Relaxed structures: Pnma Ca2SiO4(010) on P-6c2 BaTiSi3O9(11-20)

2 cells of Ca2SiO4(010) on 1 of BaTiSi3O9(11-20), with [001] along [0001]; the film is strained by +2.8% and −3.5% in the plane and +0.5% along its normal. The learned potential PET-MAD placed the film on the substrate, for up to three pairs of terminations. DFT then relaxed up to 6 Å on each side of the interface, with the rest of the substrate held and the rest of the film rigid, and the same atoms of each slab alone.

The interface (12 Ba, 48 Ca, 204 O, 60 Si and 12 Ti atoms), relaxed in r2SCAN+rVV10:
336
Lattice="9.7843 0 0 0 11.4841 0 0 0 56" pbc="T T F"
O 2.422 4.176 7.214
O 1.095 7.504 8.492
O 3.822 7.515 8.533
Si 2.444 3.462 8.557
O 2.449 9.838 8.689
Si 2.45 8.188 8.939
O 1.124 0.596 9.388
O 3.761 0.61 9.379
O 1.112 3.247 9.44
O 3.787 3.261 9.429
Si 2.447 11.137 9.61
O 7.342 6.983 9.79
Ba 4.93 5.975 9.979
Ba 9.761 5.986 9.953
Ti 0.193 1.863 10.346
Ti 4.693 1.869 10.343
O 2.426 8.068 10.647
O 7.338 9.552 10.686
O 6.046 3.13 10.81
O 8.644 3.151 10.817
Si 7.324 11.105 10.756
O 5.966 0.372 10.912
O 8.683 0.385 10.877
Si 7.342 7.903 11.072
O 2.451 10.68 11.207
Si 7.341 3.361 11.759
Si 2.443 9.143 11.833
O 1.105 1.814 11.905
O 3.771 1.827 11.894
O 5.992 7.66 11.928
O 8.696 7.671 11.924
O 2.432 4.14 12.051
Si 2.437 2.583 12.417
O 7.334 4.859 12.441
O 1.103 6.288 12.637
O 3.797 6.273 12.634
O 1.124 9.082 12.774
O 3.766 9.068 12.769
O 7.343 2.32 13.043
Si 2.446 5.507 13.003
Ti 0.008 7.639 13.457
Ti 4.886 7.636 13.456
Ba 0.088 11.334 13.675
Ba 4.792 11.332 13.662
O 2.446 2.308 14.005
Si 7.338 5.485 13.978
O 5.996 9.075 14.25
O 8.68 9.075 14.25
O 5.996 6.299 14.358
O 8.68 6.299 14.358
O 2.446 4.946 14.55
Si 7.338 2.566 14.693
O 7.338 4.176 14.995
O 1.104 7.594 15.105
O 3.788 7.594 15.105
Si 7.338 9.171 15.13
O 5.996 1.851 15.215
O 8.68 1.851 15.215
Si 2.446 3.429 15.191
O 2.446 9.918 15.326
Si 2.446 8.308 15.628
O 7.338 10.688 15.771
O 1.104 0.557 15.963
O 3.788 0.557 15.963
O 1.104 3.333 16.071
O 3.788 3.333 16.071
Si 2.446 11.232 16.32
O 7.338 8.104 16.373
Ti 0 1.914 16.818
Ti 4.892 1.914 16.818
Ba 0 5.742 16.818
Ba 4.892 5.742 16.818
O 2.446 8.104 17.263
Si 7.338 11.232 17.316
O 5.996 3.333 17.565
O 8.68 3.333 17.565
O 5.996 0.557 17.673
O 8.68 0.557 17.673
O 2.446 10.688 17.865
Si 7.338 8.308 18.008
O 7.338 9.918 18.31
O 1.104 1.851 18.421
O 3.788 1.851 18.421
Si 7.338 3.429 18.445
O 5.996 7.594 18.53
O 8.68 7.594 18.53
Si 2.446 9.171 18.506
O 2.446 4.176 18.641
Si 2.446 2.566 18.943
O 7.338 4.946 19.086
O 1.104 6.299 19.278
O 3.788 6.299 19.278
O 1.104 9.075 19.386
O 3.788 9.075 19.386
Si 2.446 5.49 19.635
O 7.338 2.362 19.688
Ba 0 0 20.133
Ba 4.892 0 20.133
Ti 0 7.656 20.133
Ti 4.892 7.656 20.133
O 2.446 2.362 20.578
Si 7.338 5.49 20.631
O 5.996 9.075 20.88
O 8.68 9.075 20.88
O 5.996 6.299 20.989
O 8.68 6.299 20.989
O 2.446 4.946 21.18
Si 7.338 2.566 21.323
O 7.338 4.176 21.625
O 1.104 7.594 21.736
O 3.788 7.594 21.736
O 5.996 1.851 21.846
O 8.68 1.851 21.846
Si 2.446 3.429 21.821
Si 7.338 9.171 21.76
O 2.446 9.918 21.956
Si 2.446 8.308 22.258
O 7.338 10.688 22.401
O 1.104 0.557 22.593
O 3.788 0.557 22.593
O 1.104 3.333 22.701
O 3.788 3.333 22.701
O 7.33 8.053 22.96
Si 2.444 11.228 22.965
Ba 9.742 5.603 23.229
Ba 4.887 5.684 23.434
Ti 4.886 1.882 23.473
Ti 0.052 1.926 23.555
O 6.028 3.339 23.871
O 2.536 8.058 23.899
Si 7.38 11.248 23.953
O 5.995 0.502 24.27
O 8.712 0.603 24.312
O 8.681 3.387 24.28
Si 7.577 8.319 24.547
O 2.419 10.623 24.508
Si 7.205 3.425 24.932
O 9.007 7.638 24.883
O 7.504 9.887 24.877
O 1.243 2.073 25.077
O 3.897 2.094 25.102
Si 2.602 9.112 25.161
O 6.31 7.589 25.264
O 6.859 4.939 25.515
Si 2.569 2.531 25.954
O 4.019 9.119 25.953
O 6.971 2.286 26.071
O 2.569 4.207 26.226
O 1.373 8.794 26.15
O 3.798 6.524 26.381
Ti 0.02 7.513 26.614
Ti 5.217 7.807 26.706
Ba 0.377 0.087 26.877
Ba 4.995 0.099 26.924
O 8.71 5.958 26.882
Si 7.192 5.456 27.058
Si 2.755 5.564 27.145
O 2.648 1.826 27.389
O 1.322 6.269 27.379
O 8.761 8.64 27.472
Si 7.51 2.414 27.618
O 7.671 11.068 27.571
O 9.082 2.283 27.688
O 6.012 6.351 27.68
O 6.116 8.976 27.843
O 7.155 4.043 27.872
Si 7.605 9.616 28.172
Ca 9.655 4.332 28.41
O 6.405 1.764 28.585
Ca 4.96 3.446 28.721
O 3.314 5.189 28.679
O 3.889 11.267 29.195
O 0.32 0.001 29.522
O 8.191 5.832 29.477
O 8.112 9.513 29.73
Si 2.74 4.684 30.239
O 1.144 4.788 30.243
Ca 2.307 0.988 30.292
O 3.337 3.167 30.31
O 8.369 3.267 30.303
Ca 5.158 6.81 30.413
O 4.29 8.852 30.442
Si 9.532 10.266 30.392
Ca 7.469 1.041 30.545
O 6.036 4.6 30.479
O 0.723 9.011 30.529
Si 4.471 10.488 30.492
Si 7.665 4.726 30.555
Ca 9.777 6.858 30.687
O 5.994 10.875 30.843
O 3.456 5.568 31.382
O 8.861 10.889 31.752
O 3.502 11.015 31.751
O 8.337 5.285 31.946
Ca 2.498 8.948 31.926
Ca 0.045 3.498 32.028
Ca 7.152 9.334 31.952
Ca 4.859 3.525 32.095
O 1.444 1.658 32.434
O 6.345 1.739 32.444
O 5.925 7.34 32.471
O 1.008 7.192 32.588
Ca 4.819 0.238 33.66
O 3.725 2.386 33.748
O 8.622 2.401 33.741
O 1.531 3.915 33.75
O 8.527 8.178 33.701
O 1.037 9.604 33.716
Ca 0.018 0.202 33.767
Si 2.107 2.361 33.76
Si 7.001 2.411 33.788
O 6.36 3.943 33.808
Ca 2.489 6 33.843
O 3.637 8.042 33.773
Si 0.36 8.107 33.78
Si 5.247 8.087 33.774
O 5.819 9.635 33.767
Ca 7.403 6.021 33.86
O 1.475 1.629 35.09
O 6.367 1.629 35.09
O 1.011 7.371 35.089
O 5.904 7.371 35.089
Ca 0.02 3.483 35.465
Ca 4.912 3.483 35.465
Ca 2.466 9.224 35.463
Ca 7.358 9.224 35.463
O 3.457 5.338 35.84
O 8.349 5.338 35.84
O 3.92 11.08 35.838
O 8.812 11.08 35.838
Ca 2.422 0.97 37.159
Ca 7.314 0.97 37.159
O 3.42 3.069 37.159
O 8.312 3.069 37.159
O 1.192 4.591 37.159
Si 2.809 4.608 37.16
O 6.084 4.591 37.159
Si 7.701 4.608 37.16
Ca 0.061 6.714 37.159
Ca 4.953 6.714 37.159
O 3.956 8.81 37.159
O 8.849 8.81 37.159
O 1.293 10.329 37.157
Si 4.568 10.349 37.159
O 6.185 10.329 37.157
Si 9.46 10.349 37.159
O 3.456 5.335 38.483
O 8.349 5.335 38.483
O 3.922 11.079 38.481
O 8.814 11.079 38.481
Ca 0.02 3.484 38.855
Ca 4.912 3.484 38.855
Ca 2.466 9.226 38.855
Ca 7.358 9.226 38.855
O 1.477 1.629 39.227
O 6.369 1.629 39.227
O 1.011 7.371 39.225
O 5.903 7.371 39.225
Ca 4.869 0.255 40.55
Ca 9.761 0.255 40.55
Si 2.123 2.36 40.549
Si 7.015 2.36 40.549
O 1.51 3.898 40.55
O 6.403 3.898 40.55
Ca 2.512 5.994 40.55
Ca 7.404 5.994 40.55
Si 0.363 8.1 40.548
O 3.639 8.117 40.548
Si 5.256 8.1 40.548
O 8.531 8.117 40.548
O 0.973 9.639 40.549
O 5.865 9.639 40.549
O 3.739 2.381 40.551
O 8.631 2.381 40.551
O 1.475 1.629 41.87
O 6.367 1.629 41.87
O 1.011 7.371 41.87
O 5.904 7.371 41.87
Ca 0.02 3.483 42.245
Ca 4.912 3.483 42.245
Ca 2.466 9.224 42.243
Ca 7.358 9.224 42.243
O 3.457 5.338 42.62
O 8.349 5.338 42.62
O 3.92 11.08 42.618
O 8.812 11.08 42.618
Ca 2.459 1.025 43.928
Ca 7.351 1.025 43.928
Ca 0.052 6.676 43.905
Ca 4.945 6.676 43.905
O 3.955 8.759 43.907
O 8.848 8.759 43.907
O 1.267 10.296 43.942
Si 4.546 10.309 43.912
O 6.159 10.296 43.942
Si 9.438 10.309 43.912
O 3.48 3.107 43.984
O 8.372 3.107 43.984
O 1.207 4.614 43.952
Si 2.825 4.611 43.962
O 6.099 4.614 43.952
Si 7.717 4.611 43.962
O 3.83 11.001 45.204
O 8.722 11.001 45.204
O 3.407 5.423 45.279
O 8.299 5.423 45.279
Ca 2.422 9.134 45.556
Ca 7.314 9.134 45.556
Ca 0.112 3.579 45.808
Ca 5.004 3.579 45.808
O 1.504 1.729 45.867
O 6.396 1.729 45.867
O 0.877 7.302 46.108
O 5.769 7.302 46.108
Ca 0.067 0.381 46.95
Ca 4.959 0.381 46.95
O 3.872 2.263 47.117
O 8.764 2.263 47.117
O 0.825 9.719 47.167
O 5.717 9.719 47.167
Si 2.287 2.16 47.295
Si 7.179 2.16 47.295
Ca 2.343 5.929 47.299
Ca 7.236 5.929 47.299
Si 0.277 8.168 47.374
O 3.542 8.225 47.438
Si 5.169 8.168 47.374
O 8.434 8.225 47.438
O 1.724 3.702 47.549
O 6.616 3.702 47.549
O 2.002 0.789 48.232
O 6.895 0.789 48.232
O 1.037 7.695 48.723
O 5.929 7.695 48.723
Ca 2.281 9.684 48.752
Ca 7.173 9.684 48.752

The strained slab of Pnma Ca2SiO4(010) alone (48 Ca, 96 O and 24 Si atoms), relaxed in r2SCAN+rVV10:
168
Lattice="9.7843 0 0 0 11.4841 0 0 0 33.6" pbc="T T F"
Ca 9.735 3.883 6.742
O 3.501 4.914 7.026
Ca 4.593 2.742 7.132
O 8.228 5.377 7.191
O 4.208 0.416 7.504
O 9.449 0.184 7.65
O 8.425 3.066 8.296
O 8.823 8.888 8.307
O 4.334 9.029 8.335
O 6.009 4.229 8.363
Si 7.605 4.508 8.436
Si 2.738 4.58 8.411
O 1.113 4.787 8.352
Ca 4.865 6.772 8.492
Si 4.679 10.655 8.529
Si 9.581 10.325 8.577
Ca 2.18 0.675 8.698
O 3.059 2.972 8.66
Ca 9.577 6.834 8.688
O 1.374 10.062 8.711
O 6.264 10.769 8.737
Ca 7.673 0.931 8.864
O 3.416 5.407 9.661
O 8.177 5.226 9.795
O 3.82 11.04 9.916
Ca 7.257 9.205 9.975
O 8.854 10.851 10.011
Ca 0.051 3.496 10.146
Ca 2.657 9.045 10.059
Ca 4.829 3.491 10.243
O 5.847 7.262 10.529
O 1.374 1.603 10.599
O 6.322 1.711 10.563
O 0.99 7.253 10.565
Ca 4.881 0.198 11.845
O 8.61 2.411 11.817
O 8.538 8.083 11.82
O 1.058 9.571 11.846
O 5.861 9.573 11.838
Ca 0.016 0.14 11.912
Si 2.097 2.328 11.873
O 3.712 2.351 11.869
Si 6.993 2.385 11.889
O 1.508 3.883 11.85
O 6.356 3.919 11.912
Ca 2.486 5.977 11.911
Ca 7.396 5.982 11.913
O 3.647 8.012 11.897
Si 5.258 8.044 11.863
Si 0.376 8.078 11.854
O 1.477 1.586 13.187
O 6.369 1.586 13.187
O 1.013 7.328 13.186
O 5.905 7.328 13.186
Ca 0.022 3.44 13.562
Ca 4.914 3.44 13.562
Ca 2.468 9.181 13.56
Ca 7.36 9.181 13.56
O 3.459 5.295 13.937
O 8.351 5.295 13.937
O 3.922 11.037 13.935
O 8.814 11.037 13.935
Ca 2.424 0.927 15.256
Ca 7.316 0.927 15.256
O 3.422 3.026 15.256
O 8.314 3.026 15.256
O 1.194 4.548 15.256
O 6.086 4.548 15.256
Si 2.811 4.565 15.258
Si 7.703 4.565 15.258
Ca 0.063 6.671 15.256
Ca 4.955 6.671 15.256
O 3.958 8.767 15.256
O 8.851 8.767 15.256
O 1.295 10.286 15.254
Si 4.57 10.306 15.256
O 6.187 10.286 15.254
Si 9.462 10.306 15.256
O 3.458 5.292 16.58
O 8.351 5.292 16.58
O 3.924 11.036 16.578
O 8.816 11.036 16.578
Ca 0.022 3.441 16.952
Ca 4.914 3.441 16.952
Ca 2.468 9.183 16.951
Ca 7.36 9.183 16.951
O 1.479 1.587 17.324
O 6.371 1.587 17.324
O 1.013 7.328 17.322
O 5.905 7.328 17.322
Ca 4.871 0.212 18.647
Ca 9.763 0.212 18.647
Si 2.125 2.317 18.646
O 3.741 2.338 18.648
Si 7.017 2.317 18.646
O 8.633 2.338 18.648
O 1.512 3.855 18.647
O 6.405 3.855 18.647
Ca 2.514 5.951 18.647
Ca 7.406 5.951 18.647
Si 0.365 8.056 18.645
O 3.641 8.073 18.645
Si 5.258 8.056 18.645
O 8.533 8.073 18.645
O 0.975 9.596 18.646
O 5.867 9.596 18.646
O 1.477 1.586 19.967
O 6.369 1.586 19.967
O 1.013 7.328 19.966
O 5.905 7.328 19.966
Ca 0.022 3.44 20.342
Ca 4.914 3.44 20.342
Ca 2.468 9.181 20.34
Ca 7.36 9.181 20.34
O 3.459 5.295 20.717
O 8.351 5.295 20.717
O 3.922 11.037 20.715
O 8.814 11.037 20.715
Ca 2.461 0.982 22.025
Ca 7.353 0.982 22.025
O 1.209 4.571 22.049
O 6.101 4.571 22.049
Ca 0.054 6.633 22.002
Ca 4.947 6.633 22.002
O 3.957 8.716 22.004
O 8.85 8.716 22.004
O 1.269 10.253 22.04
Si 4.548 10.266 22.009
O 6.161 10.253 22.04
Si 9.44 10.266 22.009
O 3.482 3.064 22.081
O 8.374 3.064 22.081
Si 2.827 4.568 22.059
Si 7.719 4.568 22.059
O 3.832 10.958 23.301
O 8.724 10.958 23.301
O 3.409 5.38 23.376
O 8.301 5.38 23.376
Ca 2.424 9.091 23.653
Ca 7.316 9.091 23.653
Ca 0.114 3.536 23.905
Ca 5.006 3.536 23.905
O 1.506 1.686 23.964
O 6.398 1.686 23.964
O 0.879 7.259 24.205
O 5.771 7.259 24.205
Ca 0.069 0.338 25.047
Ca 4.961 0.338 25.047
O 3.874 2.22 25.214
O 8.767 2.22 25.214
O 0.827 9.676 25.264
O 5.719 9.676 25.264
Si 2.289 2.117 25.392
Si 7.181 2.117 25.392
Ca 2.345 5.886 25.396
Ca 7.237 5.886 25.396
Si 0.279 8.125 25.471
Si 5.171 8.125 25.471
O 3.543 8.182 25.535
O 8.436 8.182 25.535
O 1.726 3.659 25.646
O 6.618 3.659 25.646
O 2.005 0.747 26.329
O 6.897 0.747 26.329
O 1.039 7.652 26.82
O 5.931 7.652 26.82
Ca 2.283 9.641 26.849
Ca 7.175 9.641 26.849
